Relaxed surfaces of MnZrB2O6 (R-3)

Miller indices refer to the conventional cell with roughly a = 4.8 Å, c = 15.5 Å. A slab's termination, or an adsorbate's site, needn't be the most stable one. Unless it was free, the lattice is the bulk crystal's, which may come from another functional.

A (0001) slab (8 B, 4 Mn, 24 O and 4 Zr atoms), relaxed in r2SCAN+U:
40
Lattice="4.8298 0 0 0 8.3654 0 0 0 25.3136" pbc="T T F"
Mn 2.45 4.097 8.201
O 1.576 5.804 8.649
O 4.349 4.058 8.73
B 2.377 6.946 8.739
O 1.343 2.576 8.783
B 4.814 2.753 8.815
O 3.718 6.763 8.772
O 3.952 1.734 8.878
O 1.773 8.134 8.893
Zr 2.421 1.227 10.086
Zr 4.823 5.748 10.074
O 3.013 2.954 11.305
B 2.39 4.169 11.306
O 1.017 4.264 11.256
O 3.146 5.331 11.27
B 0.029 0.008 11.408
O 0.716 1.187 11.366
O 0.709 7.166 11.394
O 3.484 8.348 11.387
Mn 4.792 2.852 12.565
Mn 2.453 6.908 12.752
B 2.386 1.387 13.908
O 3.761 1.412 13.93
O 1.706 2.594 13.923
O 1.699 0.207 13.95
O 4.099 4.429 14.046
B 0.025 5.592 14.011
O 4.232 6.807 14.012
O 1.398 5.496 14.061
Zr 4.824 0.167 15.23
Zr 2.422 4.013 15.242
O 0.642 1.626 16.424
O 3.293 8.026 16.439
O 3.527 2.997 16.544
B 2.43 7.007 16.502
O 1.071 7.184 16.534
B 0.038 2.814 16.578
O 2.896 5.702 16.587
O 0.839 3.957 16.668
Mn 4.795 5.663 17.116

A (0001) slab (8 B, 4 Mn, 24 O and 4 Zr atoms), relaxed in r2SCAN+U with the first 20 atoms held:
40
Lattice="4.8298 0 0 0 8.3654 0 0 0 24.0042" pbc="T T F"
O 3.053 0.174 10.025
B 2.415 1.394 10.038
O 1.039 1.452 10.025
O 3.153 2.557 10.025
O 0.638 4.357 10.025
B 0 5.577 10.038
O 3.454 5.635 10.025
O 0.738 6.74 10.025
Mn 0 0 11.347
Mn 2.415 4.183 11.347
O 4.092 1.626 12.67
O 1.376 2.731 12.67
B 0 2.788 12.657
O 4.192 4.009 12.67
O 1.677 5.809 12.67
O 3.791 6.913 12.67
B 2.415 6.971 12.657
O 1.777 8.191 12.67
Zr 2.415 1.394 13.926
Zr 0 5.577 13.926
B 4.826 0 7.455
O 4.24 1.221 7.508
O 1.65 3.063 7.503
O 3.763 4.082 7.508
B 2.411 4.183 7.455
O 1.825 5.404 7.508
O 4.065 7.245 7.503
O 1.348 8.265 7.508
Zr 4.828 2.789 8.591
Zr 2.413 6.972 8.591
B 0.002 0 15.268
O 3.459 0.079 15.275
O 0.756 1.15 15.279
O 3.035 2.956 15.272
B 2.417 4.183 15.268
O 1.044 4.262 15.275
O 3.171 5.332 15.279
O 0.62 7.138 15.272
Mn 0 2.791 16.371
Mn 2.415 6.974 16.371

A (10-14) slab (16 B, 8 Mn, 48 O and 8 Zr atoms), relaxed in r2SCAN+U:
80
Lattice="9.0012 0 0 3.8182 8.1513 0 0 0 25.2249" pbc="T T F"
O 3.667 0.521 7.594
O 7.647 1.165 7.607
O 10.076 4.597 7.594
O 5.055 5.24 7.607
O 2.874 3.135 8.226
O 7.404 3.486 8.241
O 9.283 7.211 8.226
O 4.813 7.561 8.241
B 4.807 0.271 8.291
B 8.067 2.235 8.26
B 2.216 4.347 8.291
B 5.475 6.31 8.26
Mn 5.167 3.387 8.384
Mn 11.576 7.462 8.384
Zr 2.007 1.207 8.509
Zr 8.417 5.283 8.509
O 9.24 2.19 9.067
O 6.649 6.265 9.067
O 5.252 1.259 9.186
O 2.661 5.335 9.186
O 2.571 0.863 10.403
O 8.981 4.939 10.403
O 5.024 4.071 10.477
O 11.434 8.147 10.477
Zr 5.838 0.884 11.139
Zr 3.247 4.959 11.139
B 2.978 1.909 11.233
O 6.855 2.724 11.174
Mn 9.05 2.833 11.17
O 2.272 3.08 11.207
B 6.157 3.91 11.244
B 9.388 5.984 11.233
O 4.264 6.799 11.174
Mn 6.459 6.909 11.17
O 8.682 7.155 11.207
B 12.566 7.985 11.244
O 4.099 1.748 11.994
O 10.509 5.824 11.994
O 9.172 0.842 12.072
O 6.58 4.918 12.072
O 6.446 0.503 13.153
O 8.927 3.673 13.231
O 3.855 4.579 13.153
O 6.336 7.749 13.231
B 6.87 1.512 13.981
O 1.753 2.342 14.018
B 10.048 3.513 13.992
B 4.278 5.587 13.981
O 8.163 6.417 14.018
B 7.457 7.588 13.992
Zr 0.779 0.462 14.086
Mn 3.976 2.588 14.055
O 6.171 2.698 14.051
Zr 7.189 4.538 14.086
Mn 10.386 6.664 14.055
O 3.58 6.773 14.051
O 8.003 1.35 14.748
O 5.411 5.426 14.748
O 4.046 0.483 14.822
O 10.456 4.558 14.822
O 1.365 0.087 16.039
O 7.775 4.162 16.039
O 3.786 3.232 16.157
O 10.196 7.307 16.157
Zr 4.61 0.138 16.716
Zr 2.018 4.214 16.716
Mn 7.86 2.035 16.841
Mn 5.269 6.11 16.841
B 1.81 1.075 16.934
B 8.22 5.15 16.934
O 5.622 1.936 16.983
O 1.152 2.286 16.998
B 4.96 3.187 16.965
O 3.031 6.011 16.983
O 7.561 6.362 16.998
B 11.37 7.262 16.965
O 7.972 0.181 17.618
O 2.95 0.824 17.631
O 5.38 4.257 17.618
O 9.36 4.9 17.631

A (2-1-16) slab (24 B, 12 Mn, 72 O and 12 Zr atoms), relaxed in r2SCAN+U:
120
Lattice="8.3654 0 0 -2.7885 14.1307 0 0 0 25.5477" pbc="T T F"
O 4.322 3.513 7.852
O -1.254 10.578 7.852
O 7.012 3.303 8.06
B 3.354 4.494 8.057
O 1.437 10.368 8.06
B -2.221 11.559 8.058
O 2.052 4.161 8.234
O 4.842 11.225 8.235
O 3.943 5.735 8.27
O -1.632 12.799 8.271
O 6.984 6.532 8.454
O 1.407 13.597 8.455
Mn 4.355 1.582 8.603
Mn -1.22 8.648 8.604
Zr 5.826 4.811 8.712
Zr 0.251 11.875 8.714
O 0.923 6.923 8.924
O 3.713 13.986 8.923
B 7.081 2.48 9.141
B -0.145 6.183 9.094
B 1.505 9.546 9.141
B 2.644 13.247 9.094
O -0.084 2.016 9.625
O 2.705 9.081 9.625
O 2.709 1.896 9.938
O 5.896 2.343 9.879
O -0.267 5.045 9.931
Mn 2.746 6.9 9.892
O 5.498 8.962 9.938
O 0.32 9.411 9.88
O 2.522 12.109 9.931
Mn 5.536 13.965 9.892
Zr 1.322 3.541 9.976
Zr 4.111 10.606 9.976
O 5.295 4.992 10.644
O -0.282 12.058 10.645
O 2.905 4.854 10.681
O 5.693 11.919 10.682
B 2.78 0.976 10.968
B 5.569 8.042 10.968
B 4.116 4.439 11.144
B -1.461 11.505 11.144
O 4.033 0.558 11.384
O 6.822 7.623 11.383
O 1.633 0.491 11.542
O 4.422 7.557 11.542
O 6.874 0.196 11.845
O 1.297 7.261 11.845
Mn 7.036 5.465 11.949
Mn 1.459 12.53 11.949
Zr 5.641 1.856 11.959
Zr 0.064 8.921 11.96
O 1.161 3.358 12.124
O 4.219 3.426 12.06
O 3.95 10.423 12.125
O -1.358 10.492 12.06
O 7.157 3.261 12.227
O 1.58 10.326 12.227
B 0.018 2.847 12.695
B 2.807 9.913 12.695
B 1.376 6.331 12.853
B 4.164 13.396 12.853
O 2.603 5.918 13.32
O 5.391 12.983 13.321
O 0.233 5.821 13.423
O 3.022 12.886 13.423
O 5.541 5.752 13.487
O -0.036 12.817 13.488
Zr 1.33 0.257 13.588
Mn 2.724 3.714 13.598
Zr 4.118 7.322 13.588
Mn 5.512 10.779 13.599
O 0.097 1.917 13.702
O 2.885 8.982 13.703
O 5.339 1.622 14.006
O -0.239 8.687 14.006
O 2.938 1.555 14.164
O 5.726 8.621 14.165
B 5.643 4.739 14.403
B 0.066 11.804 14.404
B 4.191 1.137 14.579
B -1.386 8.202 14.579
O 4.465 4.185 14.903
O 6.855 4.324 14.866
O -1.112 11.252 14.904
O 1.278 11.39 14.867
O 4.262 0.217 15.61
O 1.661 4.134 15.617
Zr 0.072 5.638 15.572
O -1.315 7.282 15.61
O 4.449 11.199 15.617
Zr 2.861 12.703 15.572
Mn 7.012 2.278 15.656
O 3.863 6.832 15.668
Mn 1.437 9.343 15.655
O -1.713 13.901 15.668
O 7.055 0.097 15.923
O 1.478 7.163 15.923
B 2.678 6.697 16.407
B 5.467 13.763 16.407
B 1.539 2.996 16.453
B 4.328 10.061 16.454
O 0.469 2.258 16.624
O 3.259 9.32 16.624
Zr 3.932 4.369 16.834
Zr -1.644 11.433 16.835
Mn 2.616 0.531 16.944
Mn 5.403 7.596 16.944
O 2.776 2.647 17.093
O 5.565 9.712 17.094
O 5.815 3.444 17.276
O -0.659 5.018 17.313
O 0.239 10.509 17.277
O 2.131 12.083 17.314
B 6.404 4.684 17.49
O 2.746 5.875 17.488
B 0.828 11.749 17.491
O 5.536 12.94 17.487
O 5.437 5.666 17.696
O -0.139 12.731 17.696

A (10-17) slab (12 B, 6 Mn, 36 O and 6 Zr atoms), relaxed in r2SCAN+U with the first 23 atoms held:
60
Lattice="4.8298 0 0 -2.4149 11.0383 0 0 0 26.3647" pbc="T T F"
O -1.039 5.495 11.033
B 2.415 5.552 11.048
O 3.053 0.828 11.408
Zr 0 3.726 11.519
O 1.777 6.625 11.63
B 2.415 1.901 11.99
O 1.039 1.958 12.005
Mn 0 0.056 12.496
O 3.153 2.935 12.521
O -0.738 8.216 12.471
O 1.376 9.193 12.987
B 0 9.25 13.003
O 0.638 4.526 13.362
Zr 2.415 7.425 13.473
O -0.638 10.323 13.584
B 0 5.599 13.944
O 3.454 5.656 13.959
O 4.092 0.876 14.425
Mn 2.415 3.755 14.45
O 0.738 6.633 14.475
O 1.376 1.853 14.941
B 0 1.91 14.957
O -1.777 8.224 15.316
O 2.067 7.581 6.949
B 1.572 6.471 7.678
Zr -1.001 8.091 7.732
O 2.28 5.35 7.765
O -0.575 9.959 7.821
O 0.355 6.711 8.33
O 4.038 0.889 8.631
Mn 2.397 3.671 8.764
O 1.385 1.828 8.966
B 0.006 1.895 9.043
Zr 0.017 11.036 9.437
O -0.563 3.05 9.582
O -1.71 8.128 9.604
O 1.07 9.251 10.05
B 2.433 9.252 10.101
O 1.675 4.517 10.557
Mn 0.063 7.35 10.624
O -1.67 10.302 10.58
Zr 2.411 0.089 15.404
O -0.629 2.989 15.559
B 2.401 9.298 15.892
O 1.032 9.357 15.947
O 1.698 4.256 16.241
O -1.699 10.355 16.41
Mn -0.114 7.412 16.591
B 2.115 5.341 16.992
O 3.44 5.667 16.996
O 2.873 0.976 17.277
Zr -0.097 4.024 17.298
O 1.08 5.861 17.708
B 2.383 2.136 17.887
Mn -0.035 0.47 18.047
O 1.013 2.259 18.049
O 3.252 3.079 18.322
O -0.192 8.465 18.403
B 0.691 9.251 18.818
O 1.574 10.071 19.205
